Relaxed crystal structures

ScRh6Ir (Fm-3m), relaxed in r2SCAN:
{"group": "Fm-3m", "cell": {"a": 7.684}, "sites": [["Sc", "4a", 0, 0, 0], ["Ir", "4b", 0.5, 0.5, 0.5], ["Rh", "24d", 0, 0.25, 0.25]]}

ScRh4Ir (C2/m), relaxed in r2SCAN:
{"group": "C2/m", "cell": {"a": 4.727, "b": 8.272, "c": 4.736, "beta": 109.76}, "sites": [["Sc", "2a", 0, 0, 0], ["Rh", "4g", 0, 0.3378, 0], ["Rh", "4h", 0, 0.1732, 0.5], ["Ir", "2d", 0, 0.5, 0.5]]}

ScRh3Ir2 (P-3m1), relaxed in r2SCAN:
{"group": "P-3m1", "cell": {"a": 5.461, "c": 6.758}, "sites": [["Ir", "1a", 0, 0, 0], ["Ir", "3e", 0.5, 0, 0], ["Sc", "2d", "1/3", "2/3", 0.3384], ["Rh", "6i", 0.8365, 0.1635, 0.3257]]}

ScRh6Ir2 (Immm), relaxed in r2SCAN:
{"group": "Immm", "cell": {"a": 8.216, "b": 8.184, "c": 3.843}, "sites": [["Sc", "2a", 0, 0, 0], ["Ir", "4e", 0.3361, 0, 0], ["Rh", "4g", 0, 0.3358, 0], ["Rh", "8n", 0.3276, 0.3298, 0]]}

ScRh4Ir (Cmmm), relaxed in r2SCAN:
{"group": "Cmmm", "cell": {"a": 5.446, "b": 16.492, "c": 3.878}, "sites": [["Ir", "2a", 0, 0, 0], ["Ir", "2b", 0.5, 0, 0], ["Sc", "4i", 0, 0.3295, 0], ["Rh", "4i", 0, 0.1609, 0], ["Rh", "8q", 0.2445, 0.08, 0.5], ["Rh", "4f", 0.25, 0.25, 0.5]]}

ScRh4Ir (C2/m), relaxed in r2SCAN:
{"group": "C2/m", "cell": {"a": 9.467, "b": 5.451, "c": 6.726, "beta": 89.9}, "sites": [["Ir", "2a", 0, 0, 0], ["Ir", "2b", 0, 0.5, 0], ["Rh", "4e", 0.25, 0.25, 0], ["Sc", "4i", 0.3319, 0, 0.3357], ["Rh", "4i", 0.8354, 0, 0.326], ["Rh", "8j", 0.0805, 0.7538, 0.3254]]}

ScRh3Ir2 (R-3m), relaxed in r2SCAN:
{"group": "R-3m", "cell": {"a": 5.473, "c": 20.135}, "sites": [["Ir", "3a", 0, 0, 0], ["Ir", "9e", 0.5, 0, 0], ["Sc", "6c", 0, 0, 0.2191], ["Rh", "18h", 0.4982, 0.5018, 0.2242]]}

ScRh6Ir (Fm-3m), relaxed in PBEsol:
{"group": "Fm-3m", "cell": {"a": 7.642}, "sites": [["Sc", "4a", 0, 0, 0], ["Ir", "4b", 0.5, 0.5, 0.5], ["Rh", "24d", 0, 0.25, 0.25]]}

ScNiIr6 (Fm-3m), relaxed in PBEsol:
{"group": "Fm-3m", "cell": {"a": 7.658}, "sites": [["Sc", "4a", 0, 0, 0], ["Ni", "4b", 0.5, 0.5, 0.5], ["Ir", "24d", 0, 0.25, 0.25]]}

ScOsIr6 (Fm-3m), relaxed in PBEsol:
{"group": "Fm-3m", "cell": {"a": 7.706}, "sites": [["Sc", "4a", 0, 0, 0], ["Os", "4b", 0.5, 0.5, 0.5], ["Ir", "24d", 0, 0.25, 0.25]]}

ScRh4Ir (C2/m), relaxed in PBEsol:
{"group": "C2/m", "cell": {"a": 9.395, "b": 5.444, "c": 6.671, "beta": 90.21}, "sites": [["Rh", "2a", 0, 0, 0], ["Rh", "2b", 0, 0.5, 0], ["Rh", "4e", 0.25, 0.25, 0], ["Sc", "4i", 0.3368, 0, 0.3332], ["Ir", "4i", 0.8376, 0, 0.3258], ["Rh", "8j", 0.0853, 0.7543, 0.3279]]}
